Relaxed structures from a DFT study of these cases:
- an O vacancy with added SH near the interface of amorphous HfO2 on amorphous In2O3
- an O vacancy near the interface of amorphous HfO2 on amorphous In2O3

They can include metastable forms and reference structures, such as a clean host or a free molecule. Learned potentials proposed many of the starting structures, and made any amorphous part.

A periodic cell (HHf40In52O157S, charge +3), relaxed in HSE06:
251
Lattice="11 0 0 0 11 0 0 0 26.2338" pbc="T T T"
O 10.854 9.468 0.026
Hf 5.722 5.368 0.349
O 9.539 7.13 0.294
Hf 7.729 8.075 0.259
O 5.772 9.377 0.348
O 0.022 4.496 0.437
In 1.861 5.582 0.479
O 3.984 6.272 0.494
O 1.015 0.828 0.594
In 9.805 0.199 0.683
O 7.717 0.861 0.792
O 2.745 3.587 0.99
O 2.695 9.7 1.077
In 4.068 8.196 1.193
In 0.774 2.846 1.43
In 5.742 0.245 1.463
O 3.826 1.222 1.646
O 6.663 6.957 1.597
O 8.643 9.318 1.712
In 10.811 8.253 1.873
O 9.891 1.926 1.998
O 1.607 7.153 1.959
In 7.925 2.818 2.075
O 5.756 4.449 2.12
In 2.117 0.131 2.457
O 6.164 1.896 2.749
In 4.284 3.011 2.671
O 1.1 4.692 2.937
O 8.438 4.671 2.91
O 0.308 10.053 3.061
O 4.22 7.516 3.2
O 1.382 1.915 3.314
In 6.767 5.862 3.369
In 7.534 9.231 3.411
O 5.675 10.18 3.411
In 10.252 5.257 3.617
In 2.408 6.401 3.704
O 10.193 7.364 3.73
In 10.313 1.535 4.021
O 3.618 4.469 4.084
O 8.292 2.111 4.291
O 7.314 7.537 4.47
O 2.791 10.563 4.542
In 6.401 0.982 4.698
In 1.752 3.539 4.653
In 4.228 8.978 4.662
O 4.411 1.993 4.799
O 10.628 3.448 4.954
In 0.884 9.592 5.02
O 7.954 10.483 5.011
O 2.284 8.005 5.213
O 6.529 5.015 5.321
O 1.508 5.527 5.574
In 9.108 7.513 5.594
O 10.819 0.481 5.693
In 8.345 3.6 5.733
In 4.888 3.785 5.706
O 9.296 5.483 5.653
In 3.334 0.792 6.239
O 6.616 2.495 6.373
O 4.725 7.899 6.431
O 10.425 8.922 6.442
O 5.28 10.836 6.435
O 2.116 2.577 6.494
In 9.073 10.561 6.689
In 10.937 4.871 6.888
In 6.153 6.373 6.921
In 2.719 6.706 6.944
O 4.326 5.09 7.223
O 7.636 7.971 7.166
In 0.506 1.631 7.508
O 9.716 3.159 7.495
O 1.959 10.871 7.597
In 5.778 9.242 7.79
In 6.12 1.336 8.015
O 10.331 6.457 8.095
O 4.096 1.732 8.239
O 1.699 4.953 8.178
O 10.235 0.201 8.303
O 7.491 10.742 8.278
O 7.483 5.279 8.4
O 1.801 7.7 8.502
In 0.553 9.351 8.471
In 3.111 3.556 8.61
In 8.607 7.195 8.869
O 5.686 7.357 8.962
In 8.653 3.629 9.323
O 1.511 2.216 9.363
O 4.651 9.989 9.448
O 6.78 2.58 9.49
In 2.934 0.382 9.607
In 0.788 6.071 9.642
O 9.656 8.964 9.592
In 8.915 0.056 9.895
In 6.109 5.466 9.953
O 4.38 4.268 10.193
O 10.307 4.55 10.196
O 1.355 10.157 10.278
O 9.386 1.987 10.64
In 4.854 8.29 10.679
O 8.003 7.033 10.83
In 0.36 2.909 11.022
O 3.054 7.305 11.121
In 5.415 2.597 11.182
O 3.61 1.527 11.306
O 0.199 7.153 11.301
O 7.281 4.356 11.457
O 1.646 4.718 11.542
O 5.467 6.436 11.713
In 9.427 8.299 11.674
In 1.621 8.675 11.661
O 8.909 10.366 11.877
In 3.584 5.446 12.003
O 6.778 1.407 12.168
O 6.339 9.078 12.201
In 8.31 2.822 12.443
O 0.82 1.576 12.726
In 10.987 5.581 12.733
In 7.36 6.129 12.688
S 3.473 9.931 12.799
O 10.177 3.72 12.927
H 5.76 8.702 12.881
O 4.503 3.64 13.009
In 2.877 2.272 13.142
O 0.065 9.024 13.145
In 7.227 10.687 13.178
O 9.248 6.905 13.331
In 10.346 10.95 13.345
O 4.137 8.59 13.459
O 9.123 1.556 13.967
O 1.607 3.774 14.217
O 3.797 5.904 14.222
O 7.123 3.564 14.285
O 6.339 6.219 14.535
O 8.779 9.514 14.529
Hf 0.042 2.603 14.584
O 0.623 6.348 14.586
O 3.546 1.149 14.776
Hf 5.281 4.3 14.861
In 2.198 10.497 14.93
Hf 10.373 8.029 15.003
O 6.79 0.392 15.101
O 0.397 0.517 15.114
Hf 4.573 7.71 15.151
Hf 2.217 5.378 15.491
O 1.218 8.748 15.533
Hf 7.875 2.221 15.651
O 9.623 3.552 15.683
O 6.332 8.458 15.75
O 3.536 3.854 15.966
O 3.816 9.622 16.035
Hf 4.88 0.622 16.248
O 9.165 6.427 16.17
O 5.84 2.571 16.322
Hf 8.041 10.023 16.428
Hf 7.228 6.804 16.51
O 3.205 7.032 16.454
O 9.072 0.785 16.57
O 0.855 2.414 16.584
O 5.702 5.37 16.699
O 9.943 9.159 16.774
Hf 9.372 4.67 17.318
O 1.576 4.969 17.344
Hf 0.012 0.806 17.419
Hf 2.125 8.507 17.377
O 7.988 3.204 17.511
O 6.233 10.674 17.454
O 3.615 1.111 17.677
Hf 2.515 3.083 17.686
O 7.785 8.328 17.757
O 1.407 10.394 17.769
Hf 6.198 3.981 18.033
O 0.579 7.438 18.096
O 7.646 5.593 18.246
O 4.358 3.422 18.556
O 10.543 4.408 18.834
Hf 9.86 8.579 18.811
O 8.484 10.324 18.784
O 1.442 1.633 18.952
O 10.02 1.553 19.05
O 3.076 9.034 19.129
Hf 6.552 9.639 19.123
O 5.797 7.809 19.321
Hf 2.876 0.115 19.406
Hf 1.156 5.783 19.381
O 3.071 6.282 19.536
O 2.095 3.859 19.631
O 8.973 7.213 19.919
O 4.925 10.616 19.944
O 6.095 4.438 20.082
Hf 0.195 2.89 20.172
O 10.486 9.864 20.22
Hf 7.099 6.376 20.264
Hf 8.919 0.539 20.446
Hf 4.074 3.6 20.542
Hf 3.977 7.675 20.46
O 7.184 1.741 20.615
O 0.429 7.369 20.611
O 3.649 1.633 20.775
O 7.195 10.184 21.046
O 0.259 4.849 21.191
O 1.886 10.713 21.221
O 8.409 5.079 21.266
O 9.565 2.407 21.375
O 5.423 6.679 21.468
Hf 5.617 0.707 21.561
Hf 0.805 9.041 21.718
Hf 7.421 3.443 21.851
Hf 9.873 6.472 21.859
O 1.075 2.415 22.006
O 3.176 4.654 21.971
O 7.769 7.505 22.046
O 2.737 8.061 21.994
O 5.351 2.792 22.141
O 9.319 0.052 22.39
O 9.985 8.456 22.635
Hf 2.459 1.025 22.834
O 4.233 10.886 22.755
Hf 8.032 9.5 22.91
Hf 1.305 4.386 23.016
O 6.406 4.777 23.142
O 0.697 6.425 23.135
Hf 10.203 1.724 23.321
Hf 6.371 6.8 23.382
O 6.755 0.286 23.519
O 8.18 2.728 23.533
Hf 4.407 4.354 23.628
O 6.126 8.824 23.636
O 2.99 2.773 23.817
O 1.122 9.002 23.813
O 0.811 0.559 23.869
O 9.315 6.192 23.935
O 4.471 6.409 23.895
O 10.752 3.589 24.016
Hf 2.564 7.277 23.963
O 2.478 5.169 24.506
Hf 5 10.264 24.562
Hf 10.456 7.823 24.696
O 8.564 8.944 24.805
O 3.141 0.41 24.881
O 3.478 8.864 24.956
O 9.332 1.075 25.06
Hf 7.414 1.734 25.133
In 9.443 4.673 25.362
O 6.873 6.543 25.365
O 5.037 3.799 25.481
Hf 1.711 10.121 25.519
O 5.497 1.033 25.643
O 1.25 7.275 25.575
In 3.59 2.191 25.886
O 7.833 3.581 26.205

A periodic cell (HHf40In52O157S, charge +2, net moment 1 μB), relaxed in HSE06:
251
Lattice="11 0 0 0 11 0 0 0 26.2338" pbc="T T T"
O 10.876 9.51 0.019
Hf 7.701 8.148 0.239
Hf 5.455 5.578 0.286
O 9.504 7.207 0.33
O 5.786 9.502 0.276
O 10.936 4.573 0.443
O 1.037 0.868 0.541
In 9.807 0.231 0.629
O 3.77 6.525 0.554
O 7.719 0.861 0.735
In 1.716 5.731 0.715
O 2.682 3.708 0.971
O 2.758 9.748 1.089
In 0.747 2.883 1.326
In 5.705 0.392 1.37
In 4.241 8.353 1.425
O 3.77 1.335 1.578
O 6.403 7.237 1.633
O 8.618 9.363 1.702
O 9.887 1.989 1.872
In 10.68 8.386 1.914
In 7.93 2.883 1.992
O 5.528 4.68 2.058
O 1.473 7.358 2.124
In 2.101 0.2 2.417
O 6.098 2.084 2.601
In 4.181 3.135 2.652
O 1.018 4.878 2.884
O 8.237 4.738 2.99
O 0.177 10.241 3.06
O 1.347 2.017 3.243
O 5.588 10.272 3.234
In 7.393 9.239 3.326
In 6.51 5.951 3.396
O 4.154 7.632 3.422
In 10.119 5.373 3.546
In 2.31 6.552 3.827
O 10.036 7.474 3.753
In 10.285 1.513 3.887
O 8.246 2.055 4.083
O 3.494 4.55 4.156
O 7.15 7.592 4.44
In 6.325 1.027 4.514
O 2.644 10.611 4.461
O 4.351 2.046 4.62
In 1.578 3.674 4.59
O 10.441 3.502 4.742
In 4.165 9.109 4.897
O 7.795 10.474 4.943
In 0.759 9.668 5.012
O 6.382 5.039 5.385
O 2.182 8.132 5.384
In 8.254 3.634 5.469
O 10.647 0.521 5.649
O 9.196 5.521 5.627
O 1.318 5.641 5.581
In 8.925 7.546 5.593
In 4.766 3.758 5.785
In 3.158 0.951 6.04
O 6.662 2.417 6.204
O 5.012 10.702 6.219
O 1.788 2.619 6.377
O 10.31 8.957 6.44
In 8.922 10.629 6.614
O 4.59 7.916 6.671
In 10.754 4.945 6.899
In 2.61 6.771 7.029
In 6.016 6.339 7.124
O 7.568 7.872 7.139
O 4.162 5.216 7.246
In 0.286 1.641 7.45
O 4.156 2.35 7.449
O 9.622 3.141 7.393
O 1.825 10.952 7.462
In 5.95 1.375 7.831
In 5.744 9.332 7.839
O 1.543 5.081 8.126
O 7.352 10.776 8.07
O 10.033 6.421 8.248
O 10.054 0.171 8.33
In 0.257 9.338 8.419
In 2.979 3.694 8.518
O 7.252 5.146 8.592
O 1.665 7.767 8.677
In 8.248 7.181 9.054
O 6.014 7.698 9.107
O 4.672 10.996 9.086
O 1.534 2.213 9.331
In 8.668 3.43 9.303
In 2.647 0.437 9.384
O 6.602 2.344 9.578
In 0.508 5.95 9.672
O 9.559 8.863 9.662
O 10.416 4.248 9.977
In 8.629 10.782 9.994
O 4.075 4.081 10.202
In 6.05 4.47 10.178
O 1.309 10.109 10.185
O 9.31 1.762 10.623
In 2.123 8.347 10.787
In 5.635 0.798 10.852
O 6.714 9.993 10.868
O 3.769 7.266 11.009
In 0.362 2.844 11.104
O 7.957 7.273 11.185
In 5.806 7.96 11.181
O 7.846 4.209 11.268
O 0.463 7.151 11.331
O 3.567 1 11.51
O 1.684 4.726 11.554
O 5.792 5.853 11.767
In 9.717 8.25 11.819
In 3.699 5.364 11.949
H 3.322 0.183 11.986
O 9.064 10.264 12.079
In 8.295 2.558 12.416
O 6.721 1.184 12.51
O 0.977 1.591 12.731
In 7.723 5.776 12.756
O 10.258 3.677 12.871
In 0.267 5.51 12.943
O 4.48 3.685 13.103
S 2.724 9.197 13.119
O 5.654 8.812 13.188
In 7.222 10.257 13.245
In 2.951 2.389 13.278
In 10.581 10.981 13.279
O 9.534 6.72 13.357
O 0.098 8.99 13.379
O 9.283 1.547 13.988
O 7.252 3.565 14.146
O 1.619 3.881 14.246
O 3.983 6.069 14.166
O 6.683 6.119 14.549
Hf 0.073 2.646 14.623
O 3.626 1.074 14.687
O 8.677 9.194 14.73
Hf 5.426 4.369 14.793
O 0.779 6.385 14.758
Hf 4.648 8.033 14.837
O 6.935 0.357 15.14
O 0.443 0.56 15.136
Hf 10.472 8.021 15.134
In 2.232 10.557 15.159
Hf 2.447 5.51 15.541
Hf 7.956 2.228 15.597
O 9.672 3.632 15.656
O 1.263 8.772 15.727
O 3.624 3.873 15.916
O 6.218 8.397 15.913
O 4.013 9.749 15.913
Hf 5.005 0.655 16.19
O 5.936 2.618 16.216
O 9.269 6.488 16.27
O 3.366 7.188 16.361
Hf 7.239 6.816 16.468
Hf 8.12 10.084 16.5
O 9.145 0.861 16.587
O 0.898 2.423 16.608
O 5.765 5.354 16.684
O 10.102 9.421 16.916
Hf 9.414 4.713 17.323
Hf 0.08 0.743 17.423
O 1.76 5.043 17.373
O 8.043 3.223 17.473
Hf 2.225 8.428 17.465
O 6.283 10.707 17.474
O 3.715 1.157 17.619
Hf 2.588 3.109 17.646
O 1.646 10.43 17.707
O 7.888 8.361 17.765
Hf 6.262 3.993 18.008
O 0.615 7.448 18.148
O 7.681 5.607 18.256
O 4.422 3.438 18.544
O 10.635 4.418 18.798
Hf 9.891 8.606 18.827
O 8.496 10.368 18.822
O 1.519 1.632 18.941
O 10.102 1.535 19.047
Hf 6.586 9.657 19.128
O 3.157 9.049 19.204
Hf 2.964 0.14 19.369
Hf 1.209 5.791 19.407
O 5.851 7.826 19.392
O 3.117 6.341 19.524
O 2.158 3.867 19.625
O 9.041 7.192 19.934
O 4.99 10.686 19.916
Hf 0.268 2.89 20.142
O 6.147 4.456 20.081
O 10.542 9.876 20.222
Hf 7.145 6.389 20.262
Hf 8.955 0.577 20.441
Hf 4.126 3.618 20.525
Hf 4.028 7.672 20.536
O 7.229 1.772 20.606
O 0.505 7.384 20.667
O 3.693 1.661 20.777
O 7.214 10.208 21.054
O 0.308 4.868 21.179
O 1.953 10.711 21.206
O 9.62 2.435 21.347
O 8.448 5.104 21.295
O 5.469 6.653 21.539
Hf 5.661 0.737 21.554
Hf 0.86 9.063 21.748
Hf 7.46 3.467 21.842
O 3.231 4.696 21.944
Hf 9.912 6.505 21.863
O 1.119 2.43 21.988
O 7.805 7.549 22.029
O 5.397 2.818 22.14
O 2.781 8.028 22.07
O 9.35 0.074 22.37
O 10.015 8.488 22.65
O 4.274 10.9 22.727
Hf 2.507 1.039 22.803
Hf 8.053 9.527 22.895
Hf 1.346 4.413 23.009
O 6.465 4.771 23.183
O 0.655 6.413 23.199
Hf 10.258 1.734 23.284
Hf 6.49 6.788 23.42
O 6.794 0.296 23.494
O 8.245 2.75 23.507
Hf 4.442 4.39 23.61
O 6.161 8.819 23.647
O 0.849 0.541 23.81
O 3.018 2.806 23.792
O 1.137 8.979 23.85
O 9.232 6.24 23.936
O 10.803 3.592 24.014
O 4.592 6.414 24.07
Hf 2.602 7.276 24.055
O 2.535 5.2 24.446
Hf 5.02 10.284 24.549
Hf 10.457 7.843 24.719
O 8.567 8.982 24.809
O 3.158 0.449 24.859
O 3.491 8.923 24.918
O 9.372 1.063 25.003
Hf 7.453 1.732 25.087
In 9.422 4.657 25.279
O 6.895 6.551 25.449
O 4.973 3.904 25.515
Hf 1.762 10.137 25.518
O 5.496 1.133 25.559
O 1.228 7.274 25.619
In 3.561 2.27 25.857
O 7.896 3.524 26.151

A periodic cell (HHf40In52O157S, charge +2, net moment 1 μB), relaxed in HSE06:
251
Lattice="11 0 0 0 11 0 0 0 26.2338" pbc="T T T"
O 10.871 9.513 0.004
Hf 7.716 8.145 0.223
Hf 5.495 5.556 0.27
O 9.513 7.211 0.322
O 5.785 9.515 0.28
O 10.942 4.558 0.366
O 3.801 6.496 0.516
O 1.01 0.873 0.571
In 1.744 5.678 0.568
In 9.809 0.242 0.662
O 7.7 0.886 0.758
O 2.661 3.69 0.984
O 2.729 9.716 1.112
In 5.678 0.399 1.381
In 0.699 2.915 1.391
In 4.243 8.337 1.353
O 3.737 1.32 1.587
O 6.403 7.22 1.572
O 8.623 9.393 1.666
O 9.85 2.002 1.929
In 10.71 8.352 1.876
In 7.882 2.892 2.001
O 5.514 4.682 2.058
O 1.458 7.221 2.062
In 2.063 0.194 2.429
O 6.056 2.082 2.62
In 4.159 3.137 2.643
O 0.881 4.736 2.862
O 0.189 10.165 3.037
O 8.136 4.733 3.13
O 1.277 1.975 3.296
In 7.439 9.339 3.309
O 5.572 10.277 3.251
In 6.285 6.096 3.399
O 4.236 7.56 3.372
In 10.074 5.405 3.562
O 9.996 7.487 3.713
In 2.329 6.497 3.752
In 10.215 1.564 3.974
O 8.18 2.07 4.088
O 3.429 4.582 4.109
O 7.113 7.687 4.395
O 2.632 10.614 4.485
In 6.265 1.044 4.568
O 4.289 2.102 4.622
In 1.536 3.649 4.587
In 4.182 9.123 4.821
O 10.362 3.529 4.883
In 0.733 9.642 4.998
O 7.81 10.524 4.956
In 8.039 3.818 5.242
O 2.189 8.103 5.235
O 6.243 5.166 5.358
O 1.241 5.644 5.498
In 8.856 7.603 5.551
O 10.644 0.515 5.685
O 9.125 5.585 5.659
In 4.688 3.805 5.794
In 3.145 0.962 6.067
O 6.602 2.546 6.19
O 5.025 10.791 6.167
O 1.77 2.603 6.37
O 10.281 8.938 6.432
O 4.557 8.018 6.628
In 8.923 10.628 6.65
In 10.712 4.851 6.801
In 2.533 6.779 6.907
O 7.521 7.944 7.132
O 4.069 5.292 7.19
In 5.912 6.427 7.157
In 0.294 1.658 7.529
O 4.133 2.417 7.468
O 1.824 10.959 7.53
O 9.795 3.169 7.689
In 5.667 9.463 7.829
In 5.977 1.528 7.886
O 1.448 5.038 8.071
O 7.349 10.889 8.079
O 10.071 0.154 8.373
O 9.762 6.009 8.443
O 1.505 7.724 8.444
In 2.926 3.727 8.548
In 0.327 9.407 8.461
O 7.131 5.255 8.599
In 8.161 7.272 9.022
O 4.673 0.038 9.062
O 5.89 7.821 9.101
O 1.536 2.203 9.378
In 8.978 4.004 9.432
In 2.664 0.408 9.453
In 0.538 6.166 9.526
O 9.579 8.833 9.629
O 6.379 2.416 9.703
In 8.656 10.907 9.993
O 3.993 4.462 10.117
In 6.019 4.479 10.184
O 1.333 10.067 10.263
O 10.677 4.537 10.517
O 9.352 1.94 10.618
In 5.597 0.873 10.9
O 6.701 10.086 10.871
O 7.911 7.314 11.127
In 0.387 2.714 11.181
In 5.796 8.092 11.162
O 7.854 4.345 11.295
O 3.538 1.209 11.439
O 0.485 7.067 11.37
O 3.563 7.572 11.363
O 5.727 5.978 11.695
In 1.76 8.662 11.68
In 9.655 8.244 11.763
H 3.377 0.414 11.984
O 1.932 4.335 12.004
In 3.726 5.423 12.044
O 9.095 10.293 12
In 8.319 2.65 12.437
O 6.771 1.242 12.519
O 0.962 1.512 12.848
In 0.199 5.41 12.823
In 7.603 5.945 12.778
O 10.251 3.598 12.998
S 3.582 9.558 12.966
O 4.601 3.702 13.135
O 6.12 8.56 13.224
O 0.208 8.974 13.204
In 7.261 10.316 13.2
In 2.886 2.598 13.263
O 9.491 6.766 13.343
In 10.398 10.873 13.504
O 9.226 1.52 14.031
O 3.959 6.106 14.146
O 7.29 3.583 14.223
O 1.583 3.84 14.502
O 3.611 1.143 14.65
O 6.574 6.155 14.606
O 0.803 6.38 14.628
O 8.909 9.389 14.623
Hf 0.087 2.571 14.682
Hf 4.829 7.986 14.806
Hf 5.454 4.319 14.855
In 2.292 10.513 14.917
O 6.932 0.312 15.145
Hf 10.517 7.967 15.081
O 0.484 0.481 15.219
Hf 2.449 5.524 15.532
Hf 7.962 2.184 15.632
O 1.32 8.778 15.605
O 9.673 3.558 15.715
O 3.667 3.909 15.949
O 6.401 8.447 15.897
O 4.052 9.733 15.868
Hf 4.992 0.629 16.173
O 5.943 2.588 16.242
O 9.263 6.445 16.241
O 3.459 7.198 16.342
Hf 8.14 10.028 16.493
O 9.167 0.792 16.603
Hf 7.272 6.787 16.554
O 0.894 2.393 16.684
O 5.809 5.329 16.759
O 10.093 9.25 16.879
Hf 9.428 4.66 17.341
O 1.784 5.049 17.374
Hf 2.283 8.463 17.386
Hf 0.116 0.721 17.458
O 8.059 3.169 17.528
O 6.3 10.702 17.481
O 3.705 1.124 17.608
Hf 2.608 3.099 17.642
O 7.908 8.319 17.822
O 1.615 10.383 17.775
Hf 6.288 3.947 18.057
O 0.705 7.442 18.102
O 7.731 5.568 18.302
O 4.442 3.384 18.562
O 10.666 4.414 18.804
Hf 9.954 8.571 18.839
O 8.539 10.342 18.81
O 1.54 1.606 18.982
O 10.11 1.542 19.061
Hf 6.614 9.65 19.127
O 3.209 9.009 19.155
Hf 2.977 0.115 19.369
Hf 1.254 5.787 19.379
O 5.875 7.813 19.386
O 2.172 3.851 19.617
O 3.177 6.259 19.578
O 9.074 7.174 19.946
O 5.001 10.664 19.928
Hf 0.283 2.883 20.149
O 6.152 4.448 20.107
O 10.563 9.883 20.226
Hf 7.168 6.384 20.269
Hf 8.97 0.569 20.439
Hf 4.125 3.62 20.531
Hf 4.052 7.66 20.517
O 7.236 1.771 20.611
O 0.517 7.397 20.613
O 3.716 1.653 20.782
O 7.233 10.213 21.049
O 0.332 4.871 21.177
O 1.979 10.695 21.211
O 8.461 5.097 21.311
O 9.627 2.43 21.361
Hf 5.661 0.738 21.548
O 5.485 6.646 21.533
Hf 0.877 9.056 21.733
Hf 9.939 6.492 21.848
Hf 7.469 3.461 21.853
O 1.135 2.424 21.989
O 3.232 4.683 21.971
O 7.811 7.551 22.024
O 2.802 8.03 22.05
O 5.401 2.817 22.156
O 9.355 0.071 22.376
O 10.03 8.481 22.635
O 4.282 10.907 22.738
Hf 2.508 1.032 22.809
Hf 8.061 9.524 22.888
Hf 1.356 4.408 23.008
O 6.473 4.767 23.195
O 0.694 6.431 23.171
Hf 10.257 1.727 23.297
Hf 6.485 6.792 23.404
O 6.803 0.296 23.508
O 8.248 2.764 23.535
Hf 4.456 4.37 23.616
O 6.165 8.82 23.648
O 0.85 0.548 23.823
O 3.012 2.8 23.806
O 1.157 8.996 23.828
O 9.27 6.239 23.921
O 10.798 3.594 23.984
O 4.587 6.4 24.046
Hf 2.618 7.283 24.028
O 2.516 5.202 24.486
Hf 5.026 10.29 24.55
Hf 10.467 7.85 24.696
O 8.579 8.977 24.793
O 3.152 0.434 24.872
O 3.504 8.913 24.931
O 9.367 1.07 25.028
Hf 7.443 1.729 25.1
In 9.4 4.637 25.242
O 6.92 6.545 25.419
O 4.963 3.884 25.522
Hf 1.756 10.119 25.525
O 5.485 1.133 25.567
O 1.245 7.316 25.596
In 3.528 2.258 25.866
O 7.865 3.55 26.171

A periodic cell (HHf40In52O157S, charge +1), relaxed in HSE06:
251
Lattice="11 0 0 0 11 0 0 0 26.2338" pbc="T T T"
O 10.868 9.511 0.015
Hf 7.718 8.139 0.227
Hf 5.573 5.504 0.306
O 9.515 7.198 0.317
O 5.782 9.492 0.305
O 10.955 4.553 0.385
In 1.782 5.658 0.504
O 3.868 6.447 0.506
O 1.011 0.856 0.59
In 9.803 0.237 0.666
O 7.696 0.892 0.767
O 2.671 3.675 0.992
O 2.73 9.691 1.123
In 4.237 8.3 1.335
In 5.679 0.373 1.405
In 0.708 2.907 1.413
O 3.736 1.298 1.607
O 6.474 7.161 1.588
O 8.632 9.39 1.665
O 9.858 1.988 1.942
In 10.731 8.317 1.873
In 7.886 2.871 2.023
O 1.484 7.171 2.035
O 5.54 4.636 2.094
In 2.069 0.166 2.445
O 6.064 2.048 2.643
In 4.17 3.102 2.667
O 0.898 4.693 2.886
O 0.213 10.115 3.049
O 8.155 4.702 3.152
O 1.283 1.941 3.309
In 7.465 9.302 3.318
O 5.595 10.241 3.265
In 6.308 6.064 3.424
O 4.262 7.52 3.35
In 10.093 5.367 3.574
In 2.345 6.444 3.729
O 9.996 7.449 3.698
In 10.224 1.526 3.986
O 8.192 2.035 4.095
O 3.444 4.545 4.122
O 7.12 7.663 4.416
O 2.657 10.571 4.488
In 6.284 0.999 4.582
O 4.299 2.061 4.632
In 1.554 3.605 4.609
In 4.21 9.075 4.815
O 10.375 3.486 4.896
In 0.763 9.6 5.013
O 7.845 10.491 4.958
O 2.22 8.051 5.205
In 8.063 3.776 5.264
O 6.268 5.121 5.37
O 1.25 5.605 5.494
In 8.872 7.563 5.559
O 10.658 0.467 5.687
O 9.151 5.548 5.666
In 4.715 3.756 5.807
In 3.17 0.906 6.08
O 6.624 2.498 6.197
O 5.058 10.742 6.164
O 1.788 2.546 6.38
O 10.302 8.887 6.425
O 4.578 7.968 6.623
In 8.943 10.567 6.665
In 10.733 4.807 6.807
In 2.566 6.723 6.882
O 7.548 7.893 7.145
O 4.088 5.24 7.19
In 5.928 6.374 7.184
In 0.308 1.591 7.533
O 4.16 2.356 7.456
O 1.84 10.888 7.516
O 9.808 3.111 7.669
In 5.689 9.392 7.849
In 5.997 1.45 7.875
O 1.48 4.96 8.054
O 7.365 10.812 8.085
O 10.086 0.092 8.383
O 1.488 7.653 8.369
O 9.784 5.95 8.466
In 0.344 9.347 8.477
In 2.932 3.631 8.551
O 7.155 5.186 8.577
In 8.158 7.208 9.048
O 4.674 10.968 9.03
O 5.919 7.736 9.103
O 1.537 2.105 9.363
In 9.038 3.952 9.415
In 2.666 0.309 9.464
In 0.595 6.104 9.507
O 9.575 8.8 9.625
O 6.447 2.305 9.689
In 8.639 10.827 10.023
O 4.06 4.256 10.106
In 6.074 4.367 10.163
O 1.399 9.915 10.26
O 10.759 4.438 10.483
O 9.394 1.815 10.627
In 5.578 0.794 10.875
O 6.654 9.99 10.871
O 7.94 7.261 11.145
In 0.414 2.595 11.189
O 7.932 4.246 11.232
O 3.583 7.303 11.219
In 5.693 7.949 11.188
O 0.533 7 11.333
O 3.534 1.16 11.406
O 5.809 5.831 11.7
In 9.715 8.195 11.714
In 1.95 8.498 11.681
H 3.369 0.382 11.986
O 1.984 4.194 11.962
In 3.755 5.349 11.957
O 9.025 10.206 12.079
In 8.338 2.546 12.404
O 6.747 1.186 12.49
In 0.28 5.297 12.724
In 7.695 5.826 12.73
O 0.982 1.46 12.891
O 10.258 3.536 12.964
O 4.584 3.695 13.147
O 0.2 8.907 13.134
S 3.461 9.693 13.094
O 6.037 8.512 13.241
In 7.165 10.261 13.189
In 2.889 2.568 13.282
O 9.581 6.67 13.287
In 10.364 10.77 13.581
O 9.227 1.477 14.032
O 7.271 3.522 14.117
O 4.099 6.098 14.213
O 0.964 6.367 14.435
O 1.574 3.832 14.497
O 6.843 6.04 14.605
Hf 0.078 2.55 14.691
O 3.593 1.234 14.778
Hf 5.487 4.367 14.813
Hf 4.697 8.076 14.837
O 9.01 9.286 14.819
Hf 10.559 7.779 14.9
In 2.241 10.585 14.985
O 6.937 0.298 15.144
O 0.424 0.489 15.256
Hf 2.497 5.507 15.513
Hf 7.942 2.225 15.593
O 1.16 8.783 15.629
O 9.654 3.597 15.665
O 6.265 8.394 15.936
O 3.681 3.926 15.958
O 3.96 9.775 15.99
Hf 4.98 0.674 16.2
O 5.944 2.632 16.228
O 9.379 6.472 16.215
O 3.358 7.245 16.317
Hf 7.313 6.829 16.476
O 9.129 0.934 16.636
Hf 8.217 10.13 16.571
O 0.883 2.411 16.688
O 5.798 5.414 16.717
O 10.22 9.756 17.246
Hf 9.441 4.685 17.307
O 1.756 5.083 17.349
Hf 2.229 8.535 17.355
Hf 0.072 0.694 17.508
O 8.035 3.245 17.49
O 6.304 10.713 17.483
Hf 2.586 3.112 17.622
O 3.761 1.213 17.68
O 8.051 8.377 17.733
O 1.746 10.493 17.693
Hf 6.268 4.03 18.015
O 0.669 7.492 18.12
O 7.74 5.636 18.257
O 4.42 3.5 18.549
O 10.644 4.44 18.808
Hf 9.993 8.63 18.909
O 8.432 10.407 18.925
O 1.507 1.608 19.018
O 10.072 1.569 19.106
Hf 6.57 9.689 19.145
O 3.154 9.023 19.168
O 5.882 7.827 19.341
Hf 2.967 0.149 19.357
Hf 1.231 5.815 19.356
O 2.141 3.869 19.603
O 3.16 6.253 19.599
O 4.973 10.684 19.944
O 9.034 7.226 19.979
O 6.165 4.481 20.09
Hf 0.26 2.911 20.151
Hf 7.164 6.41 20.247
O 10.557 9.951 20.291
Hf 8.929 0.619 20.487
Hf 4.109 3.67 20.512
Hf 4.035 7.685 20.487
O 0.479 7.451 20.601
O 7.21 1.81 20.65
O 3.72 1.7 20.773
O 7.156 10.244 21.119
O 0.318 4.914 21.176
O 1.986 10.728 21.232
O 8.448 5.135 21.322
O 9.603 2.486 21.398
O 5.481 6.686 21.502
Hf 5.629 0.779 21.557
Hf 0.878 9.093 21.746
Hf 7.456 3.504 21.871
Hf 9.918 6.534 21.85
O 1.118 2.459 22
O 3.207 4.7 21.979
O 2.799 8.063 22.031
O 7.798 7.584 22.057
O 5.381 2.869 22.167
O 9.316 0.116 22.423
O 10.023 8.517 22.652
Hf 2.482 1.06 22.821
O 4.273 10.95 22.765
Hf 8.041 9.552 22.912
Hf 1.337 4.441 23.001
O 6.455 4.807 23.204
O 0.71 6.478 23.152
Hf 10.241 1.77 23.318
Hf 6.434 6.83 23.386
O 6.789 0.332 23.572
O 8.222 2.807 23.567
Hf 4.441 4.384 23.613
O 6.151 8.853 23.677
O 0.829 0.583 23.833
O 3.007 2.816 23.821
O 1.161 9.032 23.831
O 9.304 6.256 23.936
O 10.787 3.636 23.997
O 4.534 6.43 23.968
Hf 2.608 7.308 24.002
O 2.49 5.219 24.506
Hf 5.016 10.317 24.569
Hf 10.467 7.873 24.696
O 8.581 9.001 24.816
O 3.134 0.444 24.89
O 3.503 8.921 24.939
O 9.362 1.13 25.062
Hf 7.426 1.753 25.118
In 9.397 4.668 25.277
O 6.898 6.566 25.398
O 4.971 3.887 25.513
Hf 1.757 10.118 25.547
O 5.468 1.142 25.612
O 1.253 7.342 25.595
In 3.533 2.26 25.878
O 7.829 3.607 26.211
